Relaxed structures from a DFT study of one Bi atom on free-standing monolayer 1T-PtSe2 with one Pt vacancy

They can include metastable forms and reference structures, such as a clean host or a free molecule. Learned potentials proposed many of the starting structures, and made any amorphous part.

A slab (BiPt15Se32, net moment 1 μB), relaxed in r2SCAN+rVV10:
48
Lattice="14.737 0 0 -7.3685 12.7626 0 0 0 17" pbc="T T F"
Se 1.86 1.086 6.353
Se 5.57 1.057 6.447
Se 12.803 1.072 6.418
Se -3.684 10.601 6.356
Se 9.286 0.991 6.534
Se -0.017 4.226 6.491
Se 7.371 4.239 6.529
Se 11.043 4.184 6.467
Se 3.724 4.288 6.516
Se -1.835 7.381 6.455
Se 9.158 7.408 6.472
Se 0.079 10.596 6.496
Se 1.843 7.405 6.605
Se 5.514 7.52 6.697
Se 3.791 10.507 6.711
Se 7.437 12.441 7.261
Pt -1.856 9.538 7.734
Pt -3.685 12.739 7.692
Pt 1.831 3.149 7.787
Pt 9.224 3.138 7.829
Pt 5.534 3.158 7.833
Pt 12.901 3.154 7.829
Pt 11.045 6.335 7.782
Pt -5.443 9.519 7.779
Pt 0.016 12.725 7.819
Pt -0.034 6.326 7.85
Pt 7.367 6.333 7.887
Pt 3.718 12.706 7.904
Pt 3.639 6.333 7.975
Pt 1.812 9.513 7.956
Pt 5.719 9.613 7.962
Se -5.433 11.605 9.026
Se 3.669 2.06 9.092
Se -1.876 5.262 9.14
Se 9.238 5.263 9.143
Se -3.601 8.449 9.106
Se -1.902 11.669 9.053
Se 7.368 2.077 9.153
Se 11.071 2.102 9.175
Se 1.76 5.17 9.189
Se 5.527 5.258 9.231
Se -0.13 8.471 9.169
Se 7.545 8.46 9.202
Se 1.846 11.681 9.213
Se 0.019 2.441 9.332
Se 5.577 11.758 9.31
Se 3.008 8.109 9.665
Bi 5.112 9.4 10.647

A slab (BiPt15Se32, net moment 1 μB), relaxed in r2SCAN+rVV10:
48
Lattice="14.737 0 0 -7.3685 12.7626 0 0 0 17" pbc="T T F"
Se 1.92 1.128 6.112
Se 12.813 1.127 6.113
Se 5.606 7.458 6.1
Se 9.127 7.458 6.1
Se 5.504 1.02 6.176
Se 9.228 1.02 6.176
Se -0.003 4.214 6.236
Se 3.659 4.222 6.204
Se 7.366 4.196 6.159
Se 11.073 4.222 6.204
Se -1.838 7.395 6.173
Se 1.833 7.394 6.173
Se -3.729 10.587 6.151
Se -0.003 10.594 6.175
Se 3.724 10.587 6.152
Se 7.366 12.504 7.207
Pt 5.52 3.149 7.5
Pt 9.212 3.149 7.5
Pt 7.366 6.336 7.469
Pt -0.003 6.357 7.529
Pt 3.725 6.378 7.46
Pt 11.007 6.378 7.46
Pt -1.864 9.535 7.486
Pt 1.858 9.535 7.486
Pt 5.514 9.486 7.512
Pt 9.217 9.486 7.512
Pt -3.709 12.718 7.484
Pt -0.002 12.722 7.498
Pt 3.704 12.718 7.484
Pt 1.843 3.16 7.563
Pt 12.889 3.159 7.564
Se 3.693 2.072 8.848
Se 7.366 2.086 8.819
Se 11.039 2.071 8.849
Se 5.535 5.29 8.806
Se 9.197 5.29 8.806
Se -3.673 8.452 8.802
Se -0.003 8.49 8.829
Se 3.667 8.452 8.803
Se 7.366 8.461 8.795
Se -5.491 11.566 8.826
Se 5.486 11.566 8.826
Se -1.88 11.659 8.809
Se 1.875 11.659 8.809
Se -1.804 5.286 8.917
Se 1.799 5.286 8.917
Se -0.002 2.169 9.03
Bi -0.001 4.045 10.9

A slab (BiPt15Se32, net moment 1 μB), relaxed in r2SCAN+rVV10:
48
Lattice="14.737 0 0 -7.3685 12.7626 0 0 0 17" pbc="T T F"
Bi 7.373 10.436 6.911
Se 1.942 1.114 7.241
Se 12.8 1.115 7.241
Se 5.522 1.025 7.33
Se 9.222 1.025 7.33
Se 0.004 4.234 7.332
Se 3.685 4.202 7.322
Se 7.372 4.207 7.327
Se 11.059 4.202 7.322
Se 5.509 7.391 7.31
Se 9.236 7.392 7.311
Se -3.63 10.589 7.312
Se 0.004 10.601 7.335
Se 3.636 10.59 7.311
Se -1.83 7.407 7.361
Se 1.838 7.407 7.361
Pt 7.372 6.344 8.634
Pt -5.476 9.512 8.609
Pt 5.484 9.513 8.608
Pt -3.682 12.726 8.637
Pt 3.689 12.726 8.637
Se 7.373 12.702 8.557
Pt 1.843 3.166 8.663
Pt 5.53 3.152 8.656
Pt 9.214 3.152 8.656
Pt 12.901 3.165 8.663
Pt 0.004 6.344 8.688
Pt 3.677 6.332 8.669
Pt 11.068 6.332 8.669
Pt -1.827 9.53 8.679
Pt 1.835 9.53 8.679
Pt 0.004 12.726 8.661
Se 7.372 8.51 9.893
Se 3.685 2.087 9.985
Se 7.372 2.092 9.986
Se 11.059 2.087 9.985
Se -1.833 5.258 10.004
Se 1.841 5.258 10.004
Se 5.537 5.284 9.975
Se 9.207 5.284 9.975
Se 0.004 8.47 10.017
Se -5.462 11.584 9.972
Se 5.469 11.583 9.972
Se -1.862 11.67 9.982
Se 1.869 11.67 9.982
Se 0.004 2.301 10.089
Se -3.611 8.43 10.062
Se 3.62 8.43 10.061

A slab (BiPt15Se32, net moment 1 μB), relaxed in r2SCAN+rVV10:
48
Lattice="14.737 0 0 -7.3685 12.7626 0 0 0 17" pbc="T T F"
Pt -4.884 9.157 6.676
Se -3.291 10.892 6.901
Se 9.146 6.921 6.962
Se 1.917 1.137 7.219
Se 9.266 0.997 7.321
Se 5.534 1.051 7.27
Se 12.8 1.061 7.29
Se -0.029 4.236 7.316
Se 7.349 4.205 7.291
Se 11.062 4.189 7.308
Se -1.885 7.421 7.273
Se 0.046 10.603 7.301
Se 3.649 4.238 7.354
Se 1.819 7.416 7.362
Se 5.473 7.473 7.435
Se 3.778 10.56 7.443
Pt -1.862 9.58 8.55
Pt 3.706 0.046 8.588
Pt 9.204 3.141 8.625
Pt 5.507 3.163 8.646
Pt 11.006 6.329 8.584
Pt -0.053 6.364 8.643
Pt 0.009 12.733 8.621
Pt 12.878 3.147 8.654
Pt 1.812 3.173 8.652
Pt 3.629 6.342 8.718
Pt 7.302 6.285 8.657
Pt 1.824 9.527 8.7
Pt 3.69 12.713 8.71
Se 7.372 12.713 8.673
Pt 5.474 9.487 8.873
Bi 8.72 9.77 8.899
Se 7.357 2.092 9.949
Se 9.189 5.265 9.934
Se -3.691 8.48 9.926
Se -1.875 11.684 9.899
Se -0.018 2.075 9.962
Se 3.66 2.116 9.985
Se 11.028 2.106 9.995
Se -1.881 5.298 9.968
Se 1.765 5.27 10.018
Se 5.487 5.267 10.024
Se -0.092 8.484 9.966
Se 1.832 11.668 10
Se 3.486 8.375 10.154
Se 5.452 11.621 10.162
Se 7.048 8.155 10.324
Se -5.346 12.067 10.314

A slab (BiPt15Se32, net moment 1 μB), relaxed in r2SCAN+rVV10:
48
Lattice="14.737 0 0 -7.3685 12.7626 0 0 0 17" pbc="T T F"
Se -3.241 10.931 6.819
Se 9.111 6.829 6.882
Pt -4.666 9.012 6.991
Se -1.799 7.376 7.139
Se 1.866 1.154 7.226
Se 9.238 1.006 7.335
Se 5.517 1.079 7.308
Se 12.77 1.153 7.319
Se 7.309 4.142 7.316
Se 11.066 4.07 7.268
Se -0.018 4.232 7.347
Se 0.12 10.643 7.255
Se 3.665 4.206 7.357
Se 1.852 7.422 7.354
Se 5.45 7.443 7.393
Se 3.727 10.582 7.436
Bi 7.855 10.242 7.848
Pt 11.034 6.273 8.445
Pt -1.793 9.562 8.434
Pt -3.702 12.743 8.527
Pt 9.194 3.126 8.64
Pt 7.336 6.293 8.575
Pt -0.018 6.371 8.629
Pt -0.002 12.731 8.63
Se 14.658 0.088 8.69
Pt 5.49 3.144 8.702
Pt 1.813 3.19 8.694
Pt 12.87 3.212 8.717
Pt 3.643 6.339 8.707
Pt 1.836 9.544 8.685
Pt 3.673 12.734 8.71
Pt 5.457 9.494 8.808
Se -3.918 8.619 9.259
Se -1.898 11.627 9.845
Se 9.227 5.289 9.876
Se -1.9 5.391 9.939
Se 7.403 8.376 9.935
Se -0.103 8.501 9.918
Se -5.441 11.561 9.895
Se 3.621 2.027 9.99
Se 7.351 2.079 9.993
Se 11.021 2.119 10.03
Se 1.783 5.296 10.017
Se 5.521 5.304 10.013
Se 1.83 11.672 10
Se 5.422 11.613 10.142
Se -0.024 2.395 10.179
Se 3.454 8.361 10.181

A slab (BiPt15Se32, net moment 1 μB), relaxed in r2SCAN+rVV10:
48
Lattice="14.737 0 0 -7.3685 12.7626 0 0 0 17" pbc="T T F"
Se 1.931 1.09 6.498
Se 12.802 1.091 6.499
Se 5.481 1.017 6.613
Se 9.252 1.016 6.613
Se -0.002 4.221 6.626
Se 3.673 4.191 6.605
Se 7.366 4.208 6.611
Se 11.06 4.191 6.605
Se -1.842 7.418 6.608
Se 1.838 7.418 6.608
Se -3.763 10.584 6.641
Se -0.002 10.604 6.58
Se 3.758 10.584 6.642
Se 5.543 7.466 6.657
Se 9.189 7.465 6.656
Se 7.366 12.454 6.835
Pt 5.521 3.15 7.94
Pt 9.211 3.15 7.941
Pt 3.681 6.346 7.924
Pt 11.052 6.345 7.924
Pt -0.002 6.358 7.938
Pt -1.861 9.538 7.926
Pt 1.856 9.538 7.925
Pt -0.002 12.723 7.914
Pt 1.825 3.147 7.964
Pt 12.908 3.147 7.964
Pt 7.366 6.345 7.954
Pt 5.539 9.506 8.029
Pt 9.195 9.505 8.029
Pt -3.714 12.728 7.967
Pt 3.71 12.728 7.967
Se -1.853 11.675 9.235
Se 1.849 11.675 9.235
Se 3.672 2.099 9.291
Se 7.366 2.087 9.257
Se 11.061 2.098 9.291
Se -1.85 5.288 9.259
Se 1.846 5.288 9.258
Se 5.516 5.277 9.259
Se 9.216 5.277 9.26
Se -0.001 8.486 9.264
Se 7.366 8.472 9.277
Se -3.505 8.36 9.367
Se 3.496 8.358 9.37
Se -5.21 11.445 9.527
Se 5.206 11.445 9.527
Se -0.002 2.502 9.553
Bi 7.366 12.755 10.502

A slab (BiPt15Se32, net moment 1 μB), relaxed in r2SCAN+rVV10:
48
Lattice="14.737 0 0 -7.3685 12.7626 0 0 0 17" pbc="T T F"
Se -0.002 1.001 6.629
Se 2.507 1.259 6.97
Se 12.226 1.259 6.97
Se -0.002 4.314 7.227
Se 3.838 4.316 7.433
Se 10.894 4.316 7.433
Se 5.604 0.979 7.513
Se 9.128 0.979 7.512
Se 7.366 4.235 7.548
Se -1.871 7.387 7.524
Se 1.867 7.387 7.525
Se -0.002 10.567 7.541
Se -3.707 10.483 7.578
Se 3.703 10.483 7.578
Se 5.538 7.429 7.673
Se 9.195 7.429 7.673
Bi 7.366 11.171 8.223
Pt 1.927 3.152 8.484
Pt 12.806 3.152 8.484
Pt 5.545 3.134 8.829
Pt 9.188 3.134 8.828
Pt -0.002 6.302 8.774
Pt -3.658 12.691 8.754
Pt 3.654 12.691 8.753
Pt 3.674 6.304 8.896
Pt 11.059 6.304 8.896
Pt -1.835 9.473 8.883
Pt 1.831 9.473 8.884
Pt -0.002 12.676 8.902
Se -0.002 1.728 9.03
Pt 7.366 6.315 8.951
Pt 5.44 9.426 9.069
Pt 9.292 9.427 9.069
Se 3.618 2.084 10.01
Se 11.115 2.084 10.01
Se -1.771 5.109 10.046
Se 1.766 5.109 10.046
Se 7.366 2.057 10.197
Se 5.506 5.217 10.226
Se 9.227 5.217 10.226
Se -0.002 8.397 10.203
Se -1.874 11.603 10.212
Se 1.869 11.604 10.211
Se -5.45 11.668 10.193
Se 5.446 11.668 10.193
Se 7.366 8.413 10.343
Se -3.457 8.306 10.371
Se 3.453 8.306 10.37

A slab (BiPt15Se32, net moment 1 μB), relaxed in r2SCAN+rVV10:
48
Lattice="14.737 0 0 -7.3685 12.7626 0 0 0 17" pbc="T T F"
Se -0.002 0.21 6.675
Bi 7.366 10.143 7.084
Se 2.123 1.182 7.395
Se 12.61 1.181 7.396
Se -0.002 4.229 7.547
Se 5.524 1.015 7.595
Se 9.209 1.015 7.595
Se 3.724 4.213 7.56
Se 7.366 4.189 7.625
Se 11.009 4.213 7.56
Se -1.839 7.393 7.625
Se 1.835 7.393 7.625
Se 5.53 7.358 7.571
Se 9.202 7.358 7.571
Se -3.664 10.571 7.59
Se -0.002 10.584 7.606
Se 3.66 10.571 7.59
Pt 1.835 3.147 8.858
Pt 5.52 3.132 8.938
Pt 9.212 3.132 8.938
Pt 12.898 3.147 8.858
Pt -0.002 6.321 8.943
Pt 3.667 6.321 8.944
Pt 7.366 6.321 8.935
Pt 11.066 6.321 8.944
Pt -1.842 9.516 8.945
Pt 1.838 9.516 8.945
Pt 5.499 9.517 8.894
Pt 9.233 9.517 8.893
Pt -3.736 12.698 8.899
Pt -0.002 12.704 8.937
Pt 3.731 12.698 8.899
Se 3.642 2.069 10.232
Se 11.091 2.069 10.232
Se -1.834 5.206 10.235
Se 1.83 5.206 10.235
Se 7.366 8.493 10.199
Se -5.525 11.574 10.22
Se 5.521 11.575 10.22
Se -1.875 11.66 10.243
Se 1.87 11.66 10.243
Se 7.366 2.068 10.267
Se -0.002 2.335 10.325
Se 5.52 5.264 10.261
Se 9.212 5.264 10.261
Se -3.625 8.414 10.319
Se -0.002 8.448 10.274
Se 3.62 8.414 10.319

A slab (BiPt15Se32, net moment 1 μB), relaxed in r2SCAN+rVV10:
48
Lattice="14.737 0 0 -7.3685 12.7626 0 0 0 17" pbc="T T F"
Se 6.432 12.719 6.223
Se 12.265 1.277 7.286
Se 2.239 1.057 7.621
Se 0.046 4.177 7.646
Se 9.125 1.014 7.741
Se 11.006 4.286 7.702
Se 1.866 7.375 7.75
Se 3.711 10.542 7.745
Se 5.562 0.997 7.829
Se 3.733 4.198 7.76
Se 7.369 4.246 7.776
Se -1.832 7.401 7.768
Se 5.568 7.439 7.802
Se 0.007 10.569 7.828
Se 9.193 7.521 7.853
Se -3.674 10.584 7.906
Bi 7.591 12.141 8.818
Pt 12.892 3.113 8.902
Pt 1.877 3.086 9.01
Pt 0.023 6.286 9.042
Pt 3.637 12.711 8.993
Pt 5.555 3.151 9.116
Pt 9.209 3.16 9.063
Pt 3.7 6.317 9.097
Pt 7.382 6.364 9.136
Pt 11.065 6.35 9.106
Pt 1.866 9.486 9.11
Pt -1.813 9.49 9.167
Pt 5.484 9.484 9.173
Pt -3.561 12.702 9.22
Pt 0.024 12.695 9.158
Pt -5.482 9.547 9.286
Se -0.031 1.977 10.168
Se 11.083 2.076 10.304
Se -1.806 5.195 10.348
Se 3.708 2.108 10.446
Se 7.405 2.089 10.442
Se 1.831 5.198 10.371
Se 5.542 5.278 10.437
Se 9.231 5.268 10.427
Se 0.035 8.369 10.444
Se 1.896 11.606 10.449
Se -3.588 8.391 10.52
Se 3.632 8.412 10.461
Se 7.351 8.489 10.493
Se 5.351 11.591 10.463
Se -1.746 11.592 10.553
Se -5.222 11.572 10.777
